Relaxed structures from a DFT study of these cases:
- an N vacancy with added O near the interface of Si3N4 on Si(001)
- an N vacancy near the interface of Si3N4 on Si(001)

They can include metastable forms and reference structures, such as a clean host or a free molecule. Learned potentials proposed many of the starting structures, and made any amorphous part.

A periodic cell (H18N71OSi163, net moment 1 μB), relaxed in r2SCAN:
253
Lattice="11.5491 0 0 0 11.5491 0 0.5542 0.4135 28.1478" pbc="T T T"
N 6.839 3.523 0.023
Si 6.551 8.943 0.045
N 11.382 5.018 0.077
N 6.548 10.631 0.124
H 0.079 5.987 0.242
N 4.019 3.928 0.459
N 4.148 0.221 0.572
Si 9.702 0.447 0.798
Si 9.911 4.547 0.977
Si 9.704 8.453 0.977
Si 2.461 3.458 1.139
Si 5.622 3.794 1.21
Si 2.541 11.519 1.239
Si 2.808 7.726 1.327
Si 5.638 11.412 1.41
Si 5.202 7.832 1.55
Si 9.96 2.362 2.216
Si 2.116 5.665 2.34
Si 9.761 6.38 2.377
Si 5.876 5.805 2.506
Si 9.621 10.198 2.483
Si 5.984 1.917 2.575
Si 2.16 9.638 2.579
Si 2.261 1.807 2.704
Si 5.711 9.679 2.931
Si 8.03 2.164 3.722
Si 0.18 6.059 3.699
Si 0.197 2.151 3.786
Si 7.865 6.049 3.771
Si 0.095 9.887 3.766
Si 3.959 5.774 3.886
Si 7.819 9.85 3.956
Si 4.141 1.935 4.054
Si 3.837 9.738 4.223
Si 0.187 4.113 5.107
Si 7.93 4.081 5.116
Si 0.169 7.93 5.14
Si 0.167 0.229 5.192
Si 7.894 0.275 5.225
Si 7.853 7.887 5.241
Si 4.049 3.932 5.302
Si 3.951 7.704 5.319
Si 4.006 0.128 5.493
Si 9.834 4.066 6.511
Si 9.813 7.867 6.55
Si 9.813 0.189 6.596
Si 2.067 4.039 6.564
Si 6.023 4.04 6.561
Si 5.933 7.845 6.601
Si 2.025 7.853 6.614
Si 2.015 0.211 6.688
Si 6.015 0.196 6.684
Si 9.823 2.161 7.912
Si 9.827 5.955 7.929
Si 9.817 9.78 7.944
Si 2.047 2.162 7.986
Si 5.986 2.157 7.981
Si 2.066 5.94 7.963
Si 5.978 5.941 7.962
Si 2.076 9.777 7.973
Si 5.981 9.767 7.972
Si 4.019 2.167 9.295
Si 7.924 2.165 9.312
Si 11.696 2.164 9.349
Si 11.722 5.943 9.337
Si 4.022 5.969 9.293
Si 7.907 5.959 9.305
Si 4.03 9.789 9.304
Si 7.9 9.757 9.331
Si 11.726 9.76 9.349
Si 4.033 0.199 10.595
Si 7.913 0.2 10.597
Si 11.731 0.19 10.626
Si 4.017 4.08 10.687
Si 7.901 4.082 10.711
Si 11.731 4.074 10.744
Si 7.907 7.835 10.722
Si 11.743 7.833 10.742
Si 4.037 7.866 10.7
Si 5.974 0.237 11.914
Si 2.12 0.225 11.957
Si 5.941 4.094 12.043
Si 9.817 11.692 11.969
Si 2.127 4.095 12.1
Si 9.815 4.091 12.094
Si 5.964 7.847 12.076
Si 9.82 7.811 12.11
Si 2.134 7.854 12.116
Si 5.916 2.132 13.315
Si 9.825 2.08 13.27
Si 2.098 9.878 13.328
Si 6.042 9.88 13.258
Si 2.163 2.12 13.36
Si 9.829 9.786 13.365
Si 5.921 5.942 13.534
Si 9.826 5.945 13.591
Si 2.163 5.956 13.593
Si 7.884 2.014 14.547
Si 4.105 10.012 14.518
Si 11.74 2.054 14.604
Si 7.906 9.772 14.701
Si 11.74 9.831 14.732
Si 4.057 2.212 14.784
Si 7.835 5.863 14.914
Si 11.788 5.967 14.983
Si 4.071 5.981 15.075
Si 4.143 8.259 15.974
Si 7.938 11.741 15.991
Si 4.095 0.247 16.05
Si 7.89 3.752 16.069
Si 11.741 3.838 16.094
Si 7.79 7.88 16.143
Si 11.668 11.776 16.062
Si 0.32 8.023 16.247
Si 4.071 3.909 16.501
H 9.616 9.793 17.175
Si 2.099 0.278 17.307
Si 9.815 3.18 17.28
Si 9.762 8.3 17.297
Si 9.764 0.723 17.417
Si 2.384 8.744 17.41
Si 6.066 11.705 17.381
Si 5.927 8.543 17.471
Si 6.192 3.24 17.637
Si 1.95 3.415 17.612
O 2.092 1.794 18.063
N 6.087 10.143 18.186
N 2.11 10.332 18.279
N 6.271 1.566 18.448
N 2.793 7.45 18.522
N 5.668 7.387 18.746
H 6.404 6.691 18.831
H 11.609 7.161 18.842
N 9.779 4.026 18.854
H 6.824 10.094 18.905
N 6.654 4.338 18.956
N 1.364 4.392 18.986
N 4.023 5.109 19.433
Si 4.188 6.844 19.404
Si 1.364 7.348 19.503
N 11.059 9.888 19.505
Si 9.785 8.655 19.606
Si 9.804 11.113 19.567
Si 8.225 4.06 19.689
Si 11.31 4.147 19.733
Si 1.187 10.191 19.788
N 8.615 9.934 20.056
Si 6.396 1.683 20.213
Si 5.365 4.298 20.187
Si 2.477 4.9 20.255
Si 11.83 1.07 20.389
N 1.633 8.749 20.498
N 7.801 2.617 20.637
N 11.822 2.734 20.599
N 5.088 2.701 20.701
N 1.74 6.343 20.781
N 10.253 0.544 20.882
H 3.96 10.271 20.88
N 9.287 7.705 20.991
N 1.462 11.475 20.967
H 9.646 1.322 21.143
N 8.392 5.034 21.107
H 6.072 8.644 21.053
N 10.973 5.01 21.241
N 4.144 7.176 21.182
N 5.973 0.542 21.492
Si 2.561 7.746 21.507
H 6.498 5.799 21.606
Si 8.3 9.144 21.596
N 5.769 5.098 21.668
Si 9.619 6.111 21.688
N 3.064 4.367 21.805
N 6.574 9.172 21.766
N 3.96 10.392 21.895
Si 11.2 3.449 22.028
Si 8.243 3.594 22.026
Si 4.869 1.777 22.151
Si 4.267 5.705 22.208
Si 5.678 10.553 22.294
Si 2.631 11.455 22.296
N 3.159 1.557 22.369
N 9.73 2.808 22.437
H 11.567 8.76 22.48
Si 2.49 3.089 22.825
H 10.993 11.476 22.824
N 11.291 7.958 23.036
N 2.389 8.088 23.1
N 0.797 2.997 23.18
N 8.939 9.506 23.22
N 9.302 6.379 23.427
N 7.928 3.798 23.744
N 5.424 2.016 23.811
Si 9.805 8.062 23.828
N 10.88 11.473 23.839
N 8.202 0.927 23.862
Si 9.056 2.413 23.943
N 4.204 5.937 23.912
Si 1.09 7.419 23.917
N 2.107 10.828 23.87
N 6.031 10.807 24.004
N 1.348 5.775 24.063
H 4.43 7.905 24.24
Si 9.209 11.055 24.175
Si 2.657 9.224 24.336
Si 6.567 0.864 24.445
N 3.058 3.515 24.365
H 0.581 5.261 24.489
Si 8.377 5.314 24.492
Si 2.809 5.191 24.735
N 4.29 8.799 24.703
Si 11.963 2.726 24.821
Si 0.782 11.516 24.802
N 7.032 6.298 24.888
Si 5.484 5.629 25.013
N 10.257 2.495 25.084
Si 4.446 2.782 25.06
N 1.388 8.403 25.327
Si 5.543 9.754 25.291
N 1.267 1.475 25.537
N 10.085 8.381 25.554
N 5.218 4.126 25.782
N 11.938 4.076 25.876
N 8.789 10.819 25.854
N 9.105 4.872 26.022
N 6.562 0.998 26.188
N 11.882 10.688 26.172
N 3.906 1.718 26.308
Si 10.304 3.715 26.254
N 6.969 8.828 26.288
Si 11.653 9.01 26.273
Si 6.753 7.065 26.448
Si 8.808 9.209 26.356
N 2.797 5.329 26.475
N 4.736 10.567 26.526
N 5.179 6.505 26.567
Si 2.287 1.706 26.939
Si 5.021 0.625 26.998
H 4.026 10.027 27.002
Si 7.991 11.926 27.028
Si 1.4 4.565 27.144
Si 4.424 5.05 27.063
H 10.284 3.258 27.641
Si 8.568 5.073 27.687
N 7.775 6.572 27.694
Si 11.992 11.053 27.844
N 9.03 1.318 27.891
N 2.039 3.175 27.932
H 2.984 8.328 28.044
N 11.598 9.217 28.044
N 2.027 11.876 28.001
H 7.73 2.968 28.115
H 8.368 7.303 28.078
N 8.833 8.99 28.067

A periodic cell (H18N71OSi163, charge +1), relaxed in r2SCAN:
253
Lattice="11.5491 0 0 0 11.5491 0 0.5542 0.4135 28.1478" pbc="T T T"
N 6.866 3.524 0.026
Si 6.575 8.944 0.049
N 11.409 5.016 0.078
N 6.572 10.633 0.124
H 0.112 5.982 0.252
N 4.045 3.928 0.467
N 4.169 0.215 0.573
Si 9.725 0.451 0.8
Si 9.934 4.547 0.974
Si 9.725 8.458 0.981
Si 2.485 3.456 1.143
Si 5.648 3.796 1.214
Si 2.561 11.515 1.239
Si 2.817 7.727 1.321
Si 5.659 11.412 1.413
Si 5.213 7.832 1.543
Si 9.975 2.367 2.214
Si 2.127 5.666 2.336
Si 9.773 6.383 2.371
Si 5.888 5.809 2.505
Si 9.632 10.205 2.483
Si 5.998 1.918 2.576
Si 2.167 9.637 2.574
Si 2.27 1.805 2.702
Si 5.72 9.677 2.929
Si 8.041 2.172 3.719
Si 0.187 6.063 3.695
Si 0.205 2.157 3.784
Si 7.875 6.057 3.766
Si 0.101 9.892 3.763
Si 3.966 5.781 3.881
Si 4.148 1.941 4.049
Si 7.826 9.857 3.951
Si 3.842 9.742 4.216
Si 0.181 4.12 5.105
Si 7.928 4.09 5.111
Si 0.165 7.936 5.136
Si 0.164 0.235 5.186
Si 7.892 0.283 5.217
Si 7.852 7.895 5.236
Si 4.044 3.938 5.294
Si 3.948 7.709 5.313
Si 4.002 0.134 5.484
Si 9.825 4.077 6.511
Si 9.806 7.877 6.548
Si 9.808 0.2 6.588
Si 2.06 4.048 6.556
Si 6.017 4.048 6.551
Si 2.018 7.864 6.605
Si 5.929 7.855 6.592
Si 2.01 0.221 6.678
Si 6.009 0.206 6.67
Si 9.806 2.169 7.906
Si 5.962 5.949 7.949
Si 9.804 5.969 7.931
Si 9.801 9.794 7.937
Si 2.033 2.171 7.976
Si 5.97 2.165 7.968
Si 2.049 5.951 7.951
Si 2.062 9.789 7.962
Si 5.966 9.781 7.958
Si 4.001 2.176 9.282
Si 7.901 2.171 9.303
Si 11.679 2.174 9.337
Si 4.004 5.983 9.275
Si 7.876 5.973 9.306
Si 11.704 5.959 9.327
Si 4.014 9.806 9.288
Si 7.877 9.781 9.32
Si 11.71 9.777 9.336
Si 4.01 0.212 10.586
Si 7.88 0.216 10.603
Si 11.707 0.203 10.617
Si 3.994 4.094 10.664
Si 7.869 4.083 10.7
Si 11.703 4.086 10.727
Si 4.008 7.882 10.678
Si 7.854 7.865 10.707
Si 11.715 7.852 10.726
Si 2.096 0.233 11.946
Si 5.935 0.255 11.922
Si 5.905 4.104 12.03
Si 9.793 11.704 11.962
Si 2.103 4.112 12.071
Si 9.784 4.093 12.074
Si 9.772 7.836 12.068
Si 2.11 7.884 12.093
Si 5.91 7.893 12.077
Si 2.145 2.141 13.333
Si 9.803 2.09 13.27
Si 5.868 2.154 13.322
Si 9.774 9.788 13.344
Si 2.061 9.894 13.33
Si 5.95 9.918 13.297
Si 5.904 5.965 13.498
Si 9.753 5.968 13.53
Si 2.129 5.978 13.55
Si 7.847 2.031 14.528
Si 11.744 2.044 14.589
Si 4.013 10.096 14.601
Si 7.848 9.768 14.68
Si 11.687 9.806 14.7
Si 3.996 2.226 14.803
Si 7.798 5.885 14.906
Si 11.715 6.021 14.881
Si 4.05 6.043 15.01
Si 7.834 11.741 15.939
Si 11.618 3.902 15.99
Si 4.117 8.271 15.972
Si 11.6 11.744 16.017
Si 7.871 3.768 16.053
Si 7.757 7.895 16.148
Si 3.952 0.341 16.2
Si 11.817 7.997 16.226
Si 4.119 3.981 16.453
H 9.609 9.799 17.156
Si 9.669 0.686 17.318
Si 9.786 3.161 17.277
Si 9.73 8.306 17.309
Si 1.897 4.075 17.388
Si 2.34 8.608 17.399
Si 6.005 11.72 17.393
Si 5.895 8.55 17.474
Si 1.888 11.678 17.458
Si 6.21 3.242 17.651
N 6.059 10.153 18.191
N 2.085 10.147 18.272
N 6.281 1.577 18.449
N 2.745 7.356 18.544
O 1.363 1.214 18.643
N 5.633 7.377 18.73
H 6.394 6.713 18.846
N 9.806 4 18.856
N 1.347 4.548 18.93
H 11.579 7.142 18.927
H 6.796 10.116 18.908
N 6.666 4.342 18.955
N 4.026 5.068 19.44
Si 4.176 6.807 19.413
N 11.118 9.883 19.473
Si 9.896 11.136 19.46
Si 1.349 7.288 19.574
Si 9.815 8.691 19.617
Si 8.238 4.062 19.681
Si 11.323 4.207 19.733
Si 1.236 10.101 19.83
N 8.715 10.031 20.113
Si 0.688 1.236 20.175
Si 6.431 1.675 20.221
Si 5.386 4.28 20.2
Si 2.5 4.864 20.302
N 10.585 0.794 20.403
N 7.841 2.61 20.614
N 0.524 2.88 20.602
N 1.637 8.681 20.567
H 9.974 1.562 20.664
N 5.12 2.685 20.707
N 1.758 6.29 20.849
H 4.019 10.247 20.884
N 1.564 11.453 20.909
N 9.313 7.732 20.986
H 6.134 8.64 21.047
N 8.418 5.035 21.092
N 10.977 5.032 21.24
N 4.165 7.143 21.186
N 6.011 0.533 21.495
H 6.542 5.779 21.604
Si 2.592 7.694 21.558
Si 8.355 9.179 21.613
N 5.806 5.087 21.666
Si 9.625 6.13 21.687
N 3.125 4.333 21.824
N 6.631 9.179 21.755
N 4.011 10.364 21.9
Si 11.282 3.466 22.024
Si 8.319 3.575 22
Si 4.906 1.764 22.162
Si 4.314 5.683 22.227
Si 5.723 10.544 22.302
Si 2.676 11.425 22.284
N 3.193 1.536 22.37
N 9.812 2.769 22.373
H 11.618 8.769 22.531
Si 2.536 3.066 22.849
H 11.058 11.505 22.806
N 11.33 7.95 23.056
N 2.434 8.058 23.139
N 0.846 3.002 23.193
N 8.986 9.512 23.232
N 9.322 6.388 23.42
N 8.014 3.783 23.706
N 8.247 0.92 23.846
N 5.465 2.012 23.813
Si 9.841 8.06 23.842
N 10.92 11.487 23.817
Si 9.13 2.389 23.898
N 4.241 5.922 23.921
N 2.135 10.805 23.855
Si 1.122 7.405 23.951
N 6.076 10.802 24.006
N 1.378 5.76 24.078
H 4.471 7.899 24.249
Si 9.252 11.056 24.18
Si 6.613 0.861 24.445
N 3.1 3.503 24.382
Si 2.696 9.212 24.358
H 0.618 5.246 24.518
Si 8.413 5.302 24.483
Si 2.844 5.18 24.748
N 4.332 8.794 24.709
Si 12.006 2.72 24.829
Si 0.82 11.512 24.794
N 7.066 6.281 24.883
Si 5.52 5.618 25.025
N 10.301 2.488 25.063
Si 4.49 2.773 25.074
Si 5.586 9.749 25.297
N 1.422 8.399 25.351
N 1.312 1.465 25.53
N 10.114 8.377 25.564
N 5.258 4.118 25.794
N 11.968 4.066 25.885
N 8.827 10.82 25.854
N 9.133 4.857 26.012
N 6.597 0.994 26.185
Si 10.33 3.699 26.247
N 11.903 10.69 26.163
N 3.943 1.71 26.313
N 7.002 8.824 26.282
Si 11.68 9.013 26.284
Si 6.79 7.061 26.445
Si 8.836 9.21 26.36
N 2.829 5.325 26.483
N 4.77 10.562 26.524
N 5.215 6.499 26.569
Si 2.323 1.702 26.94
Si 5.056 0.617 27.002
H 4.071 10.016 27.01
Si 8.022 11.927 27.031
Si 4.456 5.048 27.072
Si 1.429 4.561 27.151
H 10.302 3.239 27.632
Si 8.599 5.066 27.681
N 7.816 6.571 27.685
Si 12.014 11.061 27.839
N 9.057 1.322 27.89
N 2.07 3.169 27.931
H 2.994 8.329 28.038
N 11.619 9.229 28.047
N 2.052 11.872 27.996
H 7.754 2.968 28.118
H 8.406 7.3 28.075
N 8.856 8.993 28.069

A periodic cell (H18N71OSi163, net moment 1 μB), relaxed in r2SCAN:
253
Lattice="11.5491 0 0 0 11.5491 0 0.5542 0.4135 28.1478" pbc="T T T"
N 6.843 3.517 0.025
Si 6.555 8.939 0.044
N 11.39 5.01 0.072
N 6.555 10.628 0.124
H 0.086 5.98 0.234
N 4.023 3.923 0.459
N 4.153 0.22 0.57
Si 9.704 0.444 0.8
Si 9.917 4.54 0.971
Si 9.704 8.45 0.983
Si 2.464 3.453 1.136
Si 5.625 3.792 1.211
Si 2.545 11.516 1.237
Si 2.808 7.726 1.327
Si 5.642 11.41 1.409
Si 5.203 7.831 1.549
Si 9.961 2.361 2.215
Si 2.117 5.665 2.338
Si 9.761 6.375 2.372
Si 5.877 5.804 2.505
Si 9.619 10.198 2.486
Si 5.986 1.916 2.576
Si 2.161 9.639 2.579
Si 2.262 1.805 2.702
Si 5.711 9.678 2.93
Si 8.03 2.168 3.723
Si 0.18 6.061 3.696
Si 0.198 2.154 3.784
Si 7.866 6.051 3.77
Si 0.094 9.892 3.764
Si 3.959 5.778 3.886
Si 7.817 9.854 3.959
Si 4.141 1.939 4.054
Si 3.837 9.743 4.223
Si 0.185 4.117 5.104
Si 7.927 4.086 5.117
Si 0.166 7.935 5.136
Si 0.164 0.234 5.19
Si 7.891 0.281 5.226
Si 7.85 7.891 5.241
Si 4.046 3.937 5.302
Si 3.949 7.708 5.319
Si 4.003 0.134 5.494
Si 9.833 4.072 6.509
Si 9.811 7.875 6.549
Si 9.811 0.199 6.596
Si 2.062 4.046 6.562
Si 6.02 4.049 6.564
Si 2.019 7.861 6.611
Si 5.931 7.852 6.602
Si 2.011 0.219 6.687
Si 6.012 0.206 6.685
Si 9.818 2.171 7.914
Si 9.825 5.963 7.926
Si 9.814 9.79 7.942
Si 2.041 2.171 7.986
Si 5.981 2.167 7.984
Si 2.057 5.949 7.959
Si 5.974 5.95 7.966
Si 2.069 9.786 7.971
Si 5.977 9.776 7.972
Si 4.01 2.179 9.296
Si 7.92 2.178 9.316
Si 4.01 5.981 9.289
Si 7.909 5.97 9.304
Si 11.716 5.956 9.339
Si 4.022 9.8 9.3
Si 7.897 9.772 9.328
Si 11.721 9.773 9.349
Si 11.691 2.177 9.351
Si 4.022 0.21 10.593
Si 7.907 0.213 10.6
Si 11.724 0.203 10.627
Si 4.001 4.095 10.685
Si 7.897 4.096 10.716
Si 11.722 4.088 10.747
Si 11.736 7.848 10.742
Si 4.023 7.878 10.695
Si 7.911 7.851 10.715
Si 5.962 0.25 11.911
Si 2.112 0.24 11.961
Si 5.926 4.117 12.035
Si 9.812 11.708 11.974
Si 2.115 4.113 12.106
Si 9.809 4.107 12.104
Si 9.817 7.838 12.117
Si 2.122 7.874 12.119
Si 5.96 7.853 12.05
Si 6.037 9.876 13.232
Si 9.82 2.091 13.281
Si 5.892 2.153 13.3
Si 2.089 9.897 13.338
Si 2.151 2.135 13.364
Si 9.834 9.813 13.384
Si 5.912 5.969 13.524
Si 2.152 5.98 13.597
Si 9.817 5.971 13.592
Si 7.856 2.035 14.53
Si 4.108 10.026 14.506
Si 11.737 2.078 14.624
Si 7.883 9.77 14.686
Si 4.039 2.245 14.789
Si 11.745 9.861 14.768
Si 7.821 5.88 14.909
Si 11.774 6.004 14.988
Si 4.068 6.034 15.068
Si 7.838 11.747 15.945
Si 4.124 0.265 15.996
Si 4.109 8.307 16.002
Si 11.584 0.264 16.094
Si 7.881 3.767 16.059
Si 11.727 3.874 16.09
Si 7.769 7.891 16.145
Si 11.86 8.054 16.276
Si 4.086 3.975 16.472
H 9.579 9.796 17.197
Si 9.801 3.179 17.272
Si 9.74 8.303 17.306
Si 9.629 0.708 17.37
Si 6.009 11.717 17.391
Si 5.912 8.563 17.479
Si 2.356 8.839 17.454
Si 6.186 3.257 17.628
Si 1.981 3.521 17.562
Si 1.373 0.472 17.991
O 2.238 1.91 17.956
N 6.073 10.162 18.195
N 6.252 1.58 18.437
N 2.037 10.394 18.369
N 2.787 7.518 18.553
N 9.784 4.021 18.845
H 6.394 6.706 18.831
N 5.662 7.407 18.755
H 11.605 7.155 18.863
H 6.807 10.119 18.916
N 6.658 4.345 18.951
N 1.371 4.447 18.958
N 4.029 5.126 19.43
Si 4.181 6.867 19.416
Si 1.359 7.34 19.527
N 11.042 9.861 19.524
Si 9.775 11.084 19.521
Si 9.771 8.635 19.618
Si 8.229 4.057 19.678
Si 11.329 4.153 19.712
Si 1.158 10.151 19.895
N 8.601 9.924 20.068
Si 11.942 1.064 20.24
Si 6.395 1.683 20.204
Si 5.371 4.304 20.183
Si 2.487 4.894 20.251
N 7.807 2.607 20.615
N 11.881 2.733 20.553
N 1.593 8.71 20.572
N 10.325 0.607 20.693
N 5.094 2.705 20.701
N 1.75 6.324 20.795
H 3.952 10.271 20.897
H 9.735 1.392 20.958
N 9.286 7.689 21.002
N 1.44 11.449 21.045
N 8.403 5.019 21.102
H 6.071 8.633 21.065
N 10.982 4.987 21.231
N 4.146 7.175 21.197
N 5.974 0.535 21.482
Si 2.56 7.716 21.543
H 6.512 5.798 21.606
Si 8.297 9.13 21.609
N 5.781 5.1 21.664
Si 9.63 6.09 21.689
N 3.082 4.355 21.799
N 6.572 9.16 21.779
N 3.962 10.383 21.913
Si 11.225 3.408 21.992
Si 8.267 3.569 22.008
Si 4.877 1.771 22.148
Si 4.28 5.696 22.209
Si 5.679 10.548 22.297
Si 2.632 11.443 22.328
N 3.171 1.546 22.37
N 9.751 2.769 22.404
H 11.582 8.745 22.493
Si 2.502 3.078 22.818
H 11.021 11.479 22.816
N 11.302 7.948 23.054
N 2.404 8.069 23.133
N 0.81 2.984 23.164
N 8.944 9.491 23.227
N 9.315 6.362 23.428
N 7.957 3.778 23.724
N 5.436 2.01 23.807
Si 9.813 8.046 23.835
N 10.89 11.462 23.829
N 8.213 0.911 23.855
Si 9.08 2.389 23.919
N 4.215 5.922 23.913
Si 1.096 7.409 23.942
N 2.124 10.813 23.904
N 6.038 10.802 24.006
N 1.356 5.763 24.064
H 4.445 7.897 24.248
Si 9.219 11.042 24.173
Si 6.579 0.858 24.442
N 3.063 3.503 24.362
Si 2.669 9.21 24.364
H 0.588 5.24 24.471
Si 8.388 5.293 24.485
Si 2.817 5.179 24.733
N 4.303 8.785 24.72
Si 11.977 2.718 24.807
Si 0.784 11.505 24.807
N 7.044 6.279 24.884
Si 5.494 5.614 25.013
N 10.272 2.483 25.067
Si 4.453 2.771 25.056
Si 5.556 9.747 25.295
N 1.394 8.391 25.353
N 1.272 1.466 25.534
N 10.089 8.368 25.561
N 5.226 4.113 25.781
N 11.946 4.064 25.868
N 8.797 10.811 25.853
N 9.109 4.849 26.017
N 6.571 0.993 26.186
Si 10.313 3.696 26.245
N 11.871 10.683 26.177
N 3.912 1.708 26.304
N 6.977 8.818 26.287
Si 11.653 9.004 26.284
Si 6.765 7.053 26.443
Si 8.813 9.201 26.358
N 2.805 5.319 26.473
N 4.75 10.559 26.531
N 5.191 6.492 26.565
Si 2.293 1.698 26.934
Si 5.029 0.62 26.996
H 4.044 10.018 27.01
Si 7.999 11.92 27.026
Si 1.405 4.556 27.137
Si 4.431 5.04 27.061
H 10.299 3.241 27.633
Si 8.576 5.06 27.681
N 7.789 6.563 27.687
Si 11.993 11.05 27.848
N 9.037 1.314 27.888
N 2.045 3.167 27.928
H 2.986 8.33 28.044
N 2.031 11.869 27.998
H 7.73 2.961 28.116
H 8.38 7.294 28.075
N 8.836 8.985 28.07
N 11.601 9.214 28.054
